Relaxed surfaces of Mn3Ge (I4/mmm)

Miller indices refer to the conventional cell with roughly a = 3.8 Å, c = 7.5 Å. A slab's termination, or an adsorbate's site, needn't be the most stable one. Unless it was free, the lattice is the bulk crystal's, which may come from another functional.

A (112) slab (4 Ge and 12 Mn atoms, net moment 8.1 μB), relaxed in RPBE:
16
Lattice="4.4832 0 0 0 5.3441 0 0 0 20.7168" pbc="T T F"
Ge 1.591 0 6.909
Mn 3.82 1.313 7.126
Mn 3.82 4.031 7.126
Mn 1.601 2.672 7.179
Mn 4.482 0 9.259
Mn 2.187 1.331 9.276
Ge 4.434 2.672 9.313
Mn 2.187 4.013 9.276
Ge 2.94 0 11.404
Mn 0.703 1.341 11.441
Mn 0.703 4.003 11.441
Mn 2.891 2.672 11.458
Mn 1.29 0 13.538
Mn 3.554 1.359 13.591
Mn 3.554 3.985 13.591
Ge 1.3 2.672 13.808

A (112) slab with N added as an adsorbate (8 Ge, 24 Mn and 1 N atoms, net moment 16.5 μB), relaxed in RPBE with the first 16 atoms held:
33
Lattice="4.4832 5.3441 0 -4.4832 5.3441 0 0 0 20.7168" pbc="T T F"
Ge -2.893 5.344 5.659
Ge 1.591 5.344 5.659
Mn -0.663 1.313 5.876
Mn 1.601 2.672 5.929
Mn -0.663 4.031 5.876
Mn -0.663 6.657 5.876
Mn 1.601 8.016 5.929
Mn -0.663 9.375 5.876
Mn -0.001 0 8.009
Mn -2.296 4.013 8.026
Mn 2.187 4.013 8.026
Mn -0.001 5.344 8.009
Mn -2.296 6.675 8.026
Mn 2.187 6.675 8.026
Ge -0.049 2.672 8.063
Ge -0.049 8.016 8.063
Mn 0.697 1.331 10.201
Mn -1.574 2.663 10.215
Mn 0.687 4.01 10.156
Ge -1.555 5.344 10.177
Ge 2.934 5.344 10.151
Mn 0.687 6.678 10.156
Mn -1.574 8.025 10.215
Mn 0.697 9.357 10.201
Mn 1.213 5.344 12.226
Mn -3.189 5.344 12.339
Mn -0.973 1.316 12.399
Ge 1.285 2.711 12.433
Mn -0.973 3.997 12.391
Mn -0.973 6.691 12.391
Ge 1.285 7.977 12.433
Mn -0.973 9.372 12.399
N 4.355 5.344 13.403

A (112) slab with N added as an adsorbate (8 Ge, 24 Mn and 1 N atoms, net moment 14.1 μB), relaxed in RPBE with the first 16 atoms held:
33
Lattice="4.4832 5.3441 0 -4.4832 5.3441 0 0 0 20.7168" pbc="T T F"
Ge -2.893 5.344 5.659
Ge 1.591 5.344 5.659
Mn -0.663 1.313 5.876
Mn 1.601 2.672 5.929
Mn -0.663 4.031 5.876
Mn -0.663 6.657 5.876
Mn 1.601 8.016 5.929
Mn -0.663 9.375 5.876
Mn -0.001 0 8.009
Mn -2.296 4.013 8.026
Mn 2.187 4.013 8.026
Mn -0.001 5.344 8.009
Mn -2.296 6.675 8.026
Mn 2.187 6.675 8.026
Ge -0.049 2.672 8.063
Ge -0.049 8.016 8.063
Ge 2.924 5.344 10.148
Mn 0.71 1.324 10.215
Mn -1.607 2.655 10.186
Mn 0.667 4.007 10.189
Ge -1.556 5.344 10.151
Mn 0.667 6.681 10.189
Mn -1.607 8.033 10.186
Mn 0.71 9.364 10.215
Mn -0.926 1.36 12.347
Mn -0.928 3.996 12.292
Mn 1.323 5.344 12.299
Mn -0.928 6.692 12.292
Mn -0.926 9.329 12.347
Ge 1.293 2.692 12.457
Mn -3.179 5.344 12.493
Ge 1.293 7.996 12.457
N -1.475 5.344 13.346

A (112) slab (8 Ge and 24 Mn atoms, net moment 16.1 μB), relaxed in RPBE with the first 16 atoms held:
32
Lattice="4.4832 5.3441 0 -4.4832 5.3441 0 0 0 20.7168" pbc="T T F"
Ge -2.893 5.344 5.659
Ge 1.591 5.344 5.659
Mn -0.663 1.313 5.876
Mn 1.601 2.672 5.929
Mn -0.663 4.031 5.876
Mn -0.663 6.657 5.876
Mn 1.601 8.016 5.929
Mn -0.663 9.375 5.876
Mn -0.001 0 8.009
Mn -2.296 4.013 8.026
Mn 2.187 4.013 8.026
Mn -0.001 5.344 8.009
Mn -2.296 6.675 8.026
Mn 2.187 6.675 8.026
Ge -0.049 2.672 8.063
Ge -0.049 8.016 8.063
Mn 0.706 1.34 10.191
Mn -1.589 2.672 10.209
Mn 0.706 4.004 10.19
Ge -1.54 5.344 10.153
Ge 2.943 5.344 10.153
Mn 0.706 6.684 10.19
Mn -1.589 8.016 10.209
Mn 0.706 9.348 10.191
Mn -0.927 1.357 12.347
Mn -0.927 3.987 12.345
Mn -3.189 5.344 12.291
Mn 1.292 5.344 12.289
Mn -0.927 6.701 12.345
Mn -0.927 9.331 12.347
Ge 1.303 2.672 12.558
Ge 1.303 8.016 12.558
